Relaxed structures from a DFT study of these cases:
- atomic C on the Al/Rh-terminated RhAl(110) surface; 1.3 C atoms/nm²
- subsurface interstitial C under the Al/Rh-terminated RhAl(110) surface; 1.3 C atoms/nm²
- inward diffusion of C at the Al/Rh-terminated RhAl(110) surface; 1.3 C atoms/nm²
- outward diffusion of C at the Al/Rh-terminated RhAl(110) surface; 1.3 C atoms/nm²
- the transition state for diffusion of C into the Al/Rh-terminated RhAl(110) surface; 1.3 C atoms/nm²

They can include metastable forms, forms that only their symmetry keeps from distorting, and reference structures, such as a clean host or a free molecule. Many lattices were held, and may come from another functional. Learned potentials proposed many of the starting structures, and made any amorphous part.

A slab (36 Al, 1 C and 36 Rh atoms), relaxed in rev-vdW-DF2 with the first 24 atoms held:
73
Lattice="8.9631 0 0 -2.9877 8.4505 0 0 0 24.1" pbc="T T F"
Rh 4.482 0 5.5
Al 1.992 0.704 5.5
Rh -0.498 1.408 5.5
Al 5.975 2.113 5.5
Rh 3.486 2.817 5.5
Al 0.996 3.521 5.5
Rh -1.494 4.225 5.5
Al 4.979 4.929 5.5
Rh 2.49 5.634 5.5
Al 0 6.338 5.5
Rh -2.49 7.042 5.5
Al 3.984 7.746 5.5
Al 0 0 7.613
Rh 6.473 0.704 7.613
Al 3.984 1.408 7.613
Rh 1.494 2.113 7.613
Al -0.996 2.817 7.613
Rh 5.477 3.521 7.613
Al 2.988 4.225 7.613
Rh 0.498 4.929 7.613
Al -1.992 5.634 7.613
Rh 4.482 6.338 7.613
Al 1.992 7.042 7.613
Rh -0.498 7.746 7.613
Rh 4.479 0.001 9.726
Al 1.993 0.705 9.715
Rh -0.493 1.411 9.729
Al 5.975 2.113 9.706
Rh 3.481 2.815 9.729
Al 0.995 3.52 9.715
Rh -1.492 4.224 9.726
Al 4.981 4.927 9.699
Rh 2.484 5.63 9.722
Al 0 6.338 9.714
Rh -2.484 7.045 9.722
Al 3.982 7.748 9.699
Al 0.003 0.004 11.841
Rh 6.474 0.702 11.811
Rh 5.476 3.523 11.811
Al 2.984 4.221 11.841
Rh 0.486 4.922 11.838
Al -1.988 5.634 11.838
Rh 4.481 6.338 11.79
Al 1.988 7.041 11.838
Rh -0.486 7.754 11.838
Al 3.985 1.41 11.852
Rh 1.494 2.112 11.856
Al 7.965 2.815 11.852
Rh 4.528 0.013 13.943
Rh 8.421 1.39 13.943
Al 5.975 2.113 13.917
Rh 3.529 2.835 13.943
Rh 7.422 4.212 13.943
Al 4.963 4.973 13.914
Rh 2.484 5.631 13.894
Rh -2.485 7.044 13.894
Al 3.999 7.702 13.914
Al 1.992 0.704 13.978
Al 0.994 3.52 13.979
Al 0 6.338 13.968
Rh 4.481 6.338 15.943
Rh 1.494 2.113 15.965
Rh 0.492 4.941 15.964
Rh -0.493 7.735 15.963
Rh 6.469 0.722 16.052
Rh 5.48 3.503 16.052
Al 3.872 1.365 16.19
Al -0.885 2.861 16.191
Al 2.947 4.243 16.18
Al -1.98 5.667 16.178
Al 1.979 7.009 16.179
Al -2.947 8.432 16.18
C 5.978 2.113 17.187

A slab (36 Al, 1 C and 36 Rh atoms), relaxed in rev-vdW-DF2 with the first 24 atoms held:
73
Lattice="8.9631 0 0 -2.9877 8.4505 0 0 0 24.1" pbc="T T F"
Rh 4.482 0 5.5
Al 1.992 0.704 5.5
Rh -0.498 1.408 5.5
Al 5.975 2.113 5.5
Rh 3.486 2.817 5.5
Al 0.996 3.521 5.5
Rh -1.494 4.225 5.5
Al 4.979 4.929 5.5
Rh 2.49 5.634 5.5
Al 0 6.338 5.5
Rh -2.49 7.042 5.5
Al 3.984 7.746 5.5
Al 0 0 7.613
Rh 6.473 0.704 7.613
Al 3.984 1.408 7.613
Rh 1.494 2.113 7.613
Al -0.996 2.817 7.613
Rh 5.477 3.521 7.613
Al 2.988 4.225 7.613
Rh 0.498 4.929 7.613
Al -1.992 5.634 7.613
Rh 4.482 6.338 7.613
Al 1.992 7.042 7.613
Rh -0.498 7.746 7.613
Al 1.991 0.704 9.711
Rh -0.498 1.408 9.718
Al 5.976 2.113 9.711
Rh 3.489 2.82 9.722
Al 0.996 3.522 9.71
Rh -1.493 4.226 9.721
Al 4.98 4.931 9.712
Rh 2.49 5.634 9.72
Al 0 6.336 9.712
Rh 6.473 7.041 9.721
Al 3.983 7.745 9.711
Rh 1.491 8.447 9.722
Rh 6.473 0.703 11.81
Al 3.984 1.408 11.831
Rh 1.494 2.113 11.81
Al -0.991 2.821 11.84
Rh 5.486 3.526 11.822
Al 2.984 4.234 11.849
Rh 0.498 4.93 11.818
Al -1.991 5.634 11.846
Rh 4.482 6.338 11.818
Al 1.996 7.033 11.849
Rh -0.506 7.741 11.822
Al 5.971 8.446 11.84
Rh 4.483 0.009 13.894
Al 1.985 0.696 13.939
Rh -0.498 1.408 13.886
Al 5.983 2.12 13.939
Rh 3.485 2.808 13.894
Rh -1.463 4.241 13.921
Rh 2.49 5.633 13.907
Rh 6.442 7.027 13.921
Al 1.009 3.519 13.981
Al 4.973 4.917 13.974
Al 0.008 6.351 13.974
Al 3.971 7.748 13.981
Rh 6.512 0.771 15.948
Rh 1.455 2.045 15.948
Rh 5.539 3.506 15.945
Rh -0.559 7.761 15.945
Rh 0.585 4.976 15.976
Rh 4.394 6.291 15.975
Al 3.984 1.408 16.134
Al -0.948 2.866 16.168
Al -1.992 5.634 16.15
Al 5.927 8.4 16.168
Al 3.104 3.87 16.258
Al 1.876 7.397 16.258
C 2.49 5.633 16.599

A slab (36 Al, 1 C and 36 Rh atoms), relaxed in rev-vdW-DF2 with the first 24 atoms held:
73
Lattice="8.9631 0 0 -2.9877 8.4505 0 0 0 24.1" pbc="T T F"
Rh 4.482 0 5.5
Al 1.992 0.704 5.5
Rh -0.498 1.408 5.5
Al 5.975 2.113 5.5
Rh 3.486 2.817 5.5
Al 0.996 3.521 5.5
Rh -1.494 4.225 5.5
Al 4.979 4.929 5.5
Rh 2.49 5.634 5.5
Al 0 6.338 5.5
Rh -2.49 7.042 5.5
Al 3.984 7.746 5.5
Al 0 0 7.613
Rh 6.473 0.704 7.613
Al 3.984 1.408 7.613
Rh 1.494 2.113 7.613
Al -0.996 2.817 7.613
Rh 5.477 3.521 7.613
Al 2.988 4.225 7.613
Rh 0.498 4.929 7.613
Al -1.992 5.634 7.613
Rh 4.482 6.338 7.613
Al 1.992 7.042 7.613
Rh -0.498 7.746 7.613
Al 1.992 0.704 9.718
Rh -0.493 1.407 9.725
Al 5.974 2.111 9.705
Rh 3.481 2.816 9.723
Al 0.996 3.519 9.715
Rh -1.495 4.226 9.719
Al 4.975 4.933 9.702
Rh 2.485 5.632 9.725
Al -0.001 6.339 9.716
Rh -2.485 7.045 9.726
Al 3.983 7.741 9.703
Rh 1.49 8.449 9.724
Rh 6.466 0.692 11.808
Al 3.975 1.405 11.838
Rh 1.498 2.112 11.846
Al -0.986 2.819 11.826
Rh 5.464 3.526 11.805
Al 2.981 4.218 11.849
Rh 0.49 4.928 11.824
Al 6.965 5.635 11.837
Rh 4.473 6.335 11.814
Al 1.984 7.043 11.849
Rh -0.492 7.748 11.846
Al 5.975 8.446 11.843
Al 6.068 2.151 13.832
Rh 8.448 1.394 13.904
Rh 7.453 4.229 13.901
Rh 2.464 5.624 13.902
Rh 6.45 7.028 13.902
Rh 4.454 0.028 13.965
Al 1.95 0.683 14.033
Rh 3.476 2.774 13.959
Al 0.978 3.513 13.983
Al 4.955 4.941 13.959
Al -0.014 6.339 13.981
Al 3.975 7.717 13.963
C 4.77 1.683 15.349
Rh 6.448 0.696 15.941
Rh 5.433 3.514 15.945
Rh 1.361 2.109 16.01
Rh 0.447 4.915 15.971
Rh 4.433 6.316 15.984
Rh -0.597 7.663 16.013
Al 7.919 2.836 16.205
Al 2.898 4.218 16.215
Al 6.921 5.599 16.21
Al 1.929 6.997 16.217
Al 5.933 8.418 16.186
Al 3.515 1.246 16.817

A slab (36 Al, 1 C and 36 Rh atoms), relaxed in rev-vdW-DF2 with the first 24 atoms held:
73
Lattice="8.9631 0 0 -2.9877 8.4505 0 0 0 24.1" pbc="T T F"
Rh 4.482 0 5.5
Al 1.992 0.704 5.5
Rh -0.498 1.408 5.5
Al 5.975 2.113 5.5
Rh 3.486 2.817 5.5
Al 0.996 3.521 5.5
Rh -1.494 4.225 5.5
Al 4.979 4.929 5.5
Rh 2.49 5.634 5.5
Al 0 6.338 5.5
Rh -2.49 7.042 5.5
Al 3.984 7.746 5.5
Al 0 0 7.613
Rh 6.473 0.704 7.613
Al 3.984 1.408 7.613
Rh 1.494 2.113 7.613
Al -0.996 2.817 7.613
Rh 5.477 3.521 7.613
Al 2.988 4.225 7.613
Rh 0.498 4.929 7.613
Al -1.992 5.634 7.613
Rh 4.482 6.338 7.613
Al 1.992 7.042 7.613
Rh -0.498 7.746 7.613
Rh 4.481 0.003 9.717
Al 1.992 0.704 9.694
Rh -0.498 1.406 9.717
Al 5.979 2.115 9.714
Rh 3.491 2.816 9.719
Al 0.997 3.518 9.715
Rh -1.487 4.228 9.728
Al 4.98 4.929 9.716
Rh 2.483 5.631 9.728
Al -0.001 6.34 9.715
Rh 6.468 7.043 9.719
Al 3.98 7.744 9.714
Rh 6.473 0.704 11.819
Al 3.993 1.414 11.841
Rh 1.503 2.09 11.808
Al 7.975 2.79 11.839
Rh 5.489 3.522 11.826
Al 3.006 4.2 11.838
Rh 0.498 4.929 11.807
Al 6.954 5.659 11.839
Rh 4.47 6.337 11.826
Al 1.984 7.068 11.839
Rh -0.507 7.768 11.808
Al 5.966 8.445 11.841
Rh 4.504 0.045 13.919
Rh 8.443 1.363 13.919
Rh 3.532 2.802 13.921
Rh -1.49 4.234 13.876
Rh 2.487 5.625 13.876
Rh 6.428 7.057 13.921
Al 1.992 0.705 14.041
Al 6.012 2.128 13.992
Al 1.119 3.171 14.03
C 0.498 4.93 13.983
Al 4.98 4.929 13.987
Al -0.123 6.688 14.031
Al 3.947 7.731 13.992
Rh 6.474 0.704 15.988
Rh 5.501 3.535 15.976
Rh 0.498 4.929 16.017
Rh 4.458 6.324 15.975
Rh 1.507 2.073 16.096
Rh -0.511 7.786 16.096
Al 4.012 1.429 16.237
Al -0.989 2.797 16.233
Al 3.003 4.199 16.231
Al 6.957 5.661 16.231
Al 1.985 7.063 16.233
Al 5.947 8.43 16.238

A slab (36 Al, 1 C and 36 Rh atoms), relaxed in rev-vdW-DF2 with the first 24 atoms held:
73
Lattice="8.9631 0 0 -2.9877 8.4505 0 0 0 24.1" pbc="T T F"
Rh 4.482 0 5.5
Al 1.992 0.704 5.5
Rh -0.498 1.408 5.5
Al 5.975 2.113 5.5
Rh 3.486 2.817 5.5
Al 0.996 3.521 5.5
Rh -1.494 4.225 5.5
Al 4.979 4.929 5.5
Rh 2.49 5.634 5.5
Al 0 6.338 5.5
Rh -2.49 7.042 5.5
Al 3.984 7.746 5.5
Al 0 0 7.613
Rh 6.473 0.704 7.613
Al 3.984 1.408 7.613
Rh 1.494 2.113 7.613
Al -0.996 2.817 7.613
Rh 5.477 3.521 7.613
Al 2.988 4.225 7.613
Rh 0.498 4.929 7.613
Al -1.992 5.634 7.613
Rh 4.482 6.338 7.613
Al 1.992 7.042 7.613
Rh -0.498 7.746 7.613
Al 1.986 0.702 9.704
Rh 8.465 1.404 9.738
Al 5.993 2.116 9.693
Rh 3.471 2.832 9.702
Al 0.979 3.52 9.725
Rh 7.459 4.225 9.728
Al 4.97 4.934 9.717
Rh 2.472 5.628 9.73
Al -0.013 6.329 9.725
Rh 6.465 7.04 9.743
Al 3.98 7.738 9.719
Rh 1.49 8.429 9.703
Al 4.14 1.465 11.645
Rh 6.456 0.679 11.837
Rh 5.452 3.533 11.833
Rh 4.435 6.318 11.845
Rh 1.426 2.109 11.853
Al 7.925 2.805 11.872
Al 2.946 4.224 11.859
Rh 0.447 4.912 11.855
Al 6.934 5.626 11.875
Al 1.962 7.016 11.86
Rh -0.548 7.707 11.855
Al 5.922 8.421 11.899
C 2.87 1.016 12.974
Rh 7.367 4.193 13.942
Rh 2.389 5.598 13.949
Rh 8.327 1.386 13.959
Al 5.875 2.088 14.004
Rh 3.355 2.796 13.967
Al 4.87 4.887 14.012
Rh 6.353 6.971 13.965
Al 3.884 7.707 14.023
Rh 1.384 8.388 13.968
Al 0.871 3.486 14.073
Al -0.116 6.289 14.076
Al 1.662 0.587 14.365
Rh 6.307 0.66 16.01
Rh 5.32 3.459 15.999
Rh 4.35 6.29 16.022
Rh 0.364 4.881 16.056
Rh 1.32 2.117 16.152
Al 7.797 2.782 16.242
Al 6.822 5.55 16.244
Al 1.872 6.984 16.249
Rh -0.629 7.639 16.155
Al 3.822 1.357 16.325
Al 2.854 4.194 16.253
Al 5.786 8.4 16.327

A slab (36 Al, 1 C and 36 Rh atoms), relaxed in rev-vdW-DF2 with the first 24 atoms held:
73
Lattice="8.9631 0 0 -2.9877 8.4505 0 0 0 24.1" pbc="T T F"
Rh 4.482 0 5.5
Al 1.992 0.704 5.5
Rh -0.498 1.408 5.5
Al 5.975 2.113 5.5
Rh 3.486 2.817 5.5
Al 0.996 3.521 5.5
Rh -1.494 4.225 5.5
Al 4.979 4.929 5.5
Rh 2.49 5.634 5.5
Al 0 6.338 5.5
Rh -2.49 7.042 5.5
Al 3.984 7.746 5.5
Al 0 0 7.613
Rh 6.473 0.704 7.613
Al 3.984 1.408 7.613
Rh 1.494 2.113 7.613
Al -0.996 2.817 7.613
Rh 5.477 3.521 7.613
Al 2.988 4.225 7.613
Rh 0.498 4.929 7.613
Al -1.992 5.634 7.613
Rh 4.482 6.338 7.613
Al 1.992 7.042 7.613
Rh -0.498 7.746 7.613
Rh 4.473 0.023 9.706
Al 1.979 0.698 9.713
Rh -0.498 1.408 9.727
Al 5.988 2.119 9.713
Rh 3.495 2.794 9.706
Al 1.001 3.498 9.715
Rh -1.48 4.228 9.734
Al 4.997 4.908 9.715
Rh 2.49 5.634 9.712
Al -0.017 6.359 9.715
Rh 6.459 7.039 9.734
Al 3.979 7.769 9.715
Rh 6.496 0.746 11.847
Rh 1.472 2.07 11.847
Rh 5.523 3.506 11.845
Rh 0.489 4.93 11.84
C 2.49 5.634 11.845
Rh 4.491 6.337 11.84
Rh -0.544 7.761 11.845
Al 3.984 1.408 11.88
Al -0.965 2.825 11.865
Al 3.108 3.886 11.88
Al -1.992 5.634 11.863
Al 1.871 7.381 11.88
Al 5.945 8.442 11.865
Rh -0.498 1.408 13.939
Rh -1.478 4.23 13.924
Rh 2.49 5.633 13.948
Rh 6.458 7.037 13.924
Rh 4.471 0.033 13.995
Al 1.972 0.694 14.032
Al 5.994 2.123 14.033
Rh 3.496 2.783 13.995
Al 1.004 3.496 14.026
Al 4.998 4.904 14.023
Al -0.018 6.363 14.023
Al 3.976 7.771 14.027
Rh 6.477 0.712 16.026
Rh 1.491 2.105 16.026
Rh 5.487 3.521 16.022
Rh 0.504 4.935 15.995
Rh 4.476 6.332 15.995
Rh -0.507 7.746 16.022
Al -0.99 2.827 16.212
Al 2.989 4.219 16.219
Al -1.992 5.633 16.21
Al 1.991 7.048 16.219
Al 5.97 8.44 16.212
Al 3.984 1.408 16.282

A slab (36 Al, 1 C and 36 Rh atoms), relaxed in rev-vdW-DF2 with the first 24 atoms held:
73
Lattice="8.9631 0 0 -2.9877 8.4505 0 0 0 24.1" pbc="T T F"
Rh 4.482 0 5.5
Al 1.992 0.704 5.5
Rh -0.498 1.408 5.5
Al 5.975 2.113 5.5
Rh 3.486 2.817 5.5
Al 0.996 3.521 5.5
Rh -1.494 4.225 5.5
Al 4.979 4.929 5.5
Rh 2.49 5.634 5.5
Al 0 6.338 5.5
Rh -2.49 7.042 5.5
Al 3.984 7.746 5.5
Al 0 0 7.613
Rh 6.473 0.704 7.613
Al 3.984 1.408 7.613
Rh 1.494 2.113 7.613
Al -0.996 2.817 7.613
Rh 5.477 3.521 7.613
Al 2.988 4.225 7.613
Rh 0.498 4.929 7.613
Al -1.992 5.634 7.613
Rh 4.482 6.338 7.613
Al 1.992 7.042 7.613
Rh -0.498 7.746 7.613
Rh 4.483 0.026 9.742
Al 1.969 0.693 9.718
Rh 8.442 1.423 9.743
Al 5.957 2.165 9.678
Rh 3.459 2.805 9.715
Al 0.996 3.521 9.715
Rh -1.467 4.237 9.716
Al 4.997 4.877 9.678
Rh 2.512 5.619 9.743
Al 0.023 6.349 9.718
Rh 6.472 7.016 9.742
Al 3.984 7.746 9.695
Rh 6.359 1.009 11.844
Rh 1.467 2.108 11.844
Rh 5.477 3.521 11.849
Rh 0.524 4.934 11.844
Rh 4.595 6.033 11.844
Rh -0.498 7.746 11.844
Al 0.042 0.007 11.864
Al 3.91 1.446 11.867
Al -0.976 2.892 11.868
Al 2.968 4.15 11.868
Al -1.918 5.595 11.867
Al 1.952 7.036 11.864
C 3.986 7.747 11.932
Rh 4.481 0.033 13.921
Rh 8.441 1.429 13.919
Rh 2.513 5.613 13.919
Rh 6.474 7.008 13.921
Al 1.964 0.692 14.012
Rh 3.46 2.804 13.964
Al 0.996 3.521 14.023
Rh -1.469 4.238 13.964
Al 0.027 6.35 14.012
Al 5.957 2.17 14.065
Al 4.997 4.872 14.065
Al 3.983 7.746 14.1
Rh 6.469 0.721 16.026
Rh 1.483 2.1 16.01
Rh 0.508 4.941 16.01
Rh 4.485 6.321 16.026
Rh -0.498 7.746 15.995
Rh 5.477 3.521 16.058
Al 3.976 1.403 16.223
Al -0.992 2.826 16.215
Al 2.983 4.215 16.215
Al -1.985 5.638 16.223
Al 1.992 7.053 16.193
Al 5.974 8.439 16.192

A slab (36 Al, 1 C and 36 Rh atoms), relaxed in rev-vdW-DF2 with the first 24 atoms held:
73
Lattice="8.9631 0 0 -2.9877 8.4505 0 0 0 24.1" pbc="T T F"
Rh 4.482 0 5.5
Al 1.992 0.704 5.5
Rh -0.498 1.408 5.5
Al 5.975 2.113 5.5
Rh 3.486 2.817 5.5
Al 0.996 3.521 5.5
Rh -1.494 4.225 5.5
Al 4.979 4.929 5.5
Rh 2.49 5.634 5.5
Al 0 6.338 5.5
Rh -2.49 7.042 5.5
Al 3.984 7.746 5.5
Al 0 0 7.613
Rh 6.473 0.704 7.613
Al 3.984 1.408 7.613
Rh 1.494 2.113 7.613
Al -0.996 2.817 7.613
Rh 5.477 3.521 7.613
Al 2.988 4.225 7.613
Rh 0.498 4.929 7.613
Al -1.992 5.634 7.613
Rh 4.482 6.338 7.613
Al 1.992 7.042 7.613
Rh -0.498 7.746 7.613
Al 1.992 0.703 9.711
Rh 8.462 1.405 9.722
Al 5.974 2.113 9.711
Rh 3.486 2.817 9.718
Al 0.997 3.521 9.711
Rh -1.49 4.229 9.723
Al 4.98 4.931 9.71
Rh 2.491 5.635 9.722
Al 0 6.34 9.712
Rh -2.49 7.042 9.721
Al 3.984 7.745 9.712
Rh 1.493 8.45 9.721
Rh 6.465 0.699 11.823
Al 3.98 1.405 11.84
Rh 1.494 2.111 11.811
Al -0.995 2.817 11.831
Rh 5.478 3.523 11.811
Al 2.993 4.23 11.84
Rh 0.507 4.935 11.823
Al -1.995 5.643 11.849
Rh 4.482 6.339 11.82
Al 1.993 7.042 11.847
Rh -0.497 7.746 11.819
Al -2.984 8.442 11.849
Rh -0.497 1.419 13.894
Al 5.969 2.106 13.939
Rh 3.487 2.817 13.886
Al 1.004 3.529 13.939
Rh 7.469 4.216 13.894
Rh 2.523 5.65 13.923
Rh -2.489 7.043 13.909
Rh 1.462 8.436 13.923
Al 1.979 0.706 13.98
Al 4.994 4.928 13.981
Al -0.006 6.326 13.974
Al 3.992 7.761 13.975
Rh 6.412 0.721 15.946
Rh 1.532 2.182 15.948
Rh 5.44 3.453 15.948
Rh 0.561 4.915 15.945
Rh 4.569 6.386 15.976
Rh -0.586 7.7 15.976
Al -0.993 2.818 16.139
Al 1.991 7.043 16.15
Al 3.934 1.359 16.168
Al 3.038 4.276 16.167
Al -0.115 0.354 16.254
Al 7.088 5.281 16.254
C -2.491 7.042 16.606

A slab (36 Al, 1 C and 36 Rh atoms), relaxed in rev-vdW-DF2 with the first 24 atoms held:
73
Lattice="8.9631 0 0 -2.9877 8.4505 0 0 0 24.1" pbc="T T F"
Rh 4.482 0 5.5
Al 1.992 0.704 5.5
Rh -0.498 1.408 5.5
Al 5.975 2.113 5.5
Rh 3.486 2.817 5.5
Al 0.996 3.521 5.5
Rh -1.494 4.225 5.5
Al 4.979 4.929 5.5
Rh 2.49 5.634 5.5
Al 0 6.338 5.5
Rh -2.49 7.042 5.5
Al 3.984 7.746 5.5
Al 0 0 7.613
Rh 6.473 0.704 7.613
Al 3.984 1.408 7.613
Rh 1.494 2.113 7.613
Al -0.996 2.817 7.613
Rh 5.477 3.521 7.613
Al 2.988 4.225 7.613
Rh 0.498 4.929 7.613
Al -1.992 5.634 7.613
Rh 4.482 6.338 7.613
Al 1.992 7.042 7.613
Rh -0.498 7.746 7.613
Rh 4.48 0.001 9.718
Al 1.987 0.708 9.703
Rh 8.46 1.406 9.724
Al 5.974 2.114 9.716
Rh 3.49 2.819 9.726
Al 0.995 3.516 9.704
Rh 7.466 4.223 9.724
Al 4.98 4.93 9.719
Rh 2.494 5.632 9.725
Al -0.002 6.337 9.706
Rh 6.469 7.041 9.723
Al 3.984 7.744 9.716
Rh 6.465 0.703 11.825
Al 3.978 1.41 11.837
Rh 1.485 2.109 11.815
Al 7.96 2.816 11.849
Rh 5.483 3.522 11.846
Al 2.988 4.22 11.844
Rh 0.49 4.917 11.809
Al 6.963 5.63 11.837
Rh 4.485 6.337 11.847
Al 2.002 7.045 11.825
Rh -0.511 7.751 11.805
Al 5.969 8.444 11.849
Al 0.095 6.378 13.832
Rh 4.466 0.005 13.9
Rh 8.439 1.398 13.903
Rh 3.462 2.802 13.904
Rh 2.473 5.619 13.904
Al 1.967 0.715 13.96
Al 5.962 2.114 13.982
Al 0.988 3.492 13.963
Rh 7.441 4.251 13.962
Al 4.939 4.908 14.034
Rh 6.462 7 13.957
Al 3.966 7.739 13.983
C -1.205 5.908 15.342
Rh 0.471 4.918 15.941
Rh -0.544 7.74 15.946
Rh 6.422 0.689 15.97
Rh 1.444 2.09 15.985
Rh 5.379 3.439 16.013
Rh 4.348 6.334 16.009
Al 3.931 1.374 16.207
Al 7.904 2.77 16.219
Al 2.944 4.193 16.185
Al 1.942 7.059 16.206
Al 5.886 8.443 16.217
Al 6.509 5.476 16.811

A slab (36 Al, 1 C and 36 Rh atoms), relaxed in rev-vdW-DF2 with the first 24 atoms held:
73
Lattice="8.9631 0 0 -2.9877 8.4505 0 0 0 24.1" pbc="T T F"
Rh 4.482 0 5.5
Al 1.992 0.704 5.5
Rh -0.498 1.408 5.5
Al 5.975 2.113 5.5
Rh 3.486 2.817 5.5
Al 0.996 3.521 5.5
Rh -1.494 4.225 5.5
Al 4.979 4.929 5.5
Rh 2.49 5.634 5.5
Al 0 6.338 5.5
Rh -2.49 7.042 5.5
Al 3.984 7.746 5.5
Al 0 0 7.613
Rh 6.473 0.704 7.613
Al 3.984 1.408 7.613
Rh 1.494 2.113 7.613
Al -0.996 2.817 7.613
Rh 5.477 3.521 7.613
Al 2.988 4.225 7.613
Rh 0.498 4.929 7.613
Al -1.992 5.634 7.613
Rh 4.482 6.338 7.613
Al 1.992 7.042 7.613
Rh -0.498 7.746 7.613
Rh 4.483 -0.001 9.725
Al 1.993 0.702 9.698
Rh 8.46 1.405 9.722
Al 5.976 2.113 9.714
Rh 3.491 2.82 9.721
Al 0.995 3.523 9.698
Rh 7.467 4.226 9.725
Al 4.981 4.931 9.715
Rh 2.495 5.636 9.729
Al 0 6.338 9.706
Rh 6.469 7.04 9.729
Al 3.982 7.745 9.716
Rh 6.461 0.697 11.837
Al 3.988 1.409 11.839
Rh 1.494 2.113 11.79
Al 7.963 2.817 11.839
Rh 5.49 3.529 11.837
Al 2.991 4.229 11.841
Rh 0.499 4.927 11.811
Rh -0.499 7.749 11.811
Al 5.973 8.446 11.841
Al -1.99 5.635 11.852
Rh 4.482 6.338 11.855
Al 1.99 7.041 11.852
Al 1.977 0.748 13.913
Rh 8.46 1.406 13.893
Rh 3.491 2.82 13.893
Al 1.012 3.478 13.913
Rh -1.447 4.239 13.942
Rh 2.447 5.616 13.942
Al 0 6.338 13.915
Rh -2.446 7.06 13.942
Rh 1.448 8.438 13.942
Al 5.976 2.113 13.967
Al 4.982 4.93 13.977
Al 3.983 7.746 13.977
Rh 1.494 2.113 15.942
Rh 6.469 0.716 15.962
Rh 5.482 3.51 15.963
Rh 0.495 4.95 16.05
Rh 4.482 6.338 15.964
Rh -0.493 7.727 16.05
Al 8.923 0.018 16.179
Al 3.996 1.44 16.18
Al 7.956 2.785 16.177
Al 3.028 4.209 16.182
Al 6.858 5.59 16.197
Al 2.104 7.087 16.191
C -0.011 6.334 17.19

A slab (36 Al, 1 C and 36 Rh atoms), relaxed in rev-vdW-DF2 with the first 24 atoms held:
73
Lattice="8.9631 0 0 -2.9877 8.4505 0 0 0 24.1" pbc="T T F"
Rh 4.482 0 5.5
Al 1.992 0.704 5.5
Rh -0.498 1.408 5.5
Al 5.975 2.113 5.5
Rh 3.486 2.817 5.5
Al 0.996 3.521 5.5
Rh -1.494 4.225 5.5
Al 4.979 4.929 5.5
Rh 2.49 5.634 5.5
Al 0 6.338 5.5
Rh -2.49 7.042 5.5
Al 3.984 7.746 5.5
Al 0 0 7.613
Rh 6.473 0.704 7.613
Al 3.984 1.408 7.613
Rh 1.494 2.113 7.613
Al -0.996 2.817 7.613
Rh 5.477 3.521 7.613
Al 2.988 4.225 7.613
Rh 0.498 4.929 7.613
Al -1.992 5.634 7.613
Rh 4.482 6.338 7.613
Al 1.992 7.042 7.613
Rh -0.498 7.746 7.613
Rh 4.502 0.008 9.738
Al 2.014 0.712 9.74
Rh -0.487 1.394 9.727
Al 5.981 2.109 9.728
Rh 3.505 2.822 9.737
Al 1.001 3.484 9.661
Rh 7.418 4.211 9.67
Al 4.971 4.944 9.74
Rh 2.486 5.632 9.733
Al -0.018 6.371 9.661
Rh -2.493 7.056 9.733
Al 3.989 7.734 9.746
Rh 0.356 4.881 11.59
Rh 1.532 2.153 11.834
Al 7.971 2.787 11.827
Al 6.959 5.657 11.841
Rh -0.441 7.74 11.834
Al 0.062 0.023 11.881
Rh 6.521 0.709 11.864
Al 4.023 1.42 11.904
Rh 5.513 3.532 11.853
Al 3.058 4.232 11.88
Rh 4.524 6.364 11.917
Al 2.042 7.077 11.882
C 1.576 5.302 12.989
Rh -0.374 1.471 13.939
Rh -1.361 4.254 13.88
Rh -2.345 7.086 13.945
Rh 4.619 0.024 13.988
Al 2.126 0.752 14.012
Al 6.089 2.155 14.031
Rh 3.613 2.877 13.981
Al 1.12 3.54 14.068
Al 5.199 4.958 14.079
Al 0.11 6.387 14.068
Al 4.175 7.853 14.087
Rh 2.87 5.765 14.28
Rh 1.657 2.168 16.04
Rh -0.345 7.802 16.04
Rh 6.621 0.783 16.055
Rh 5.633 3.555 16.051
Rh 0.681 4.975 16.07
Al 0.169 0.094 16.19
Al 4.132 1.462 16.249
Al -0.841 2.893 16.223
Al -1.776 5.639 16.216
Rh 4.758 6.42 16.155
Al 3.182 4.26 16.373
Al 2.161 7.124 16.358
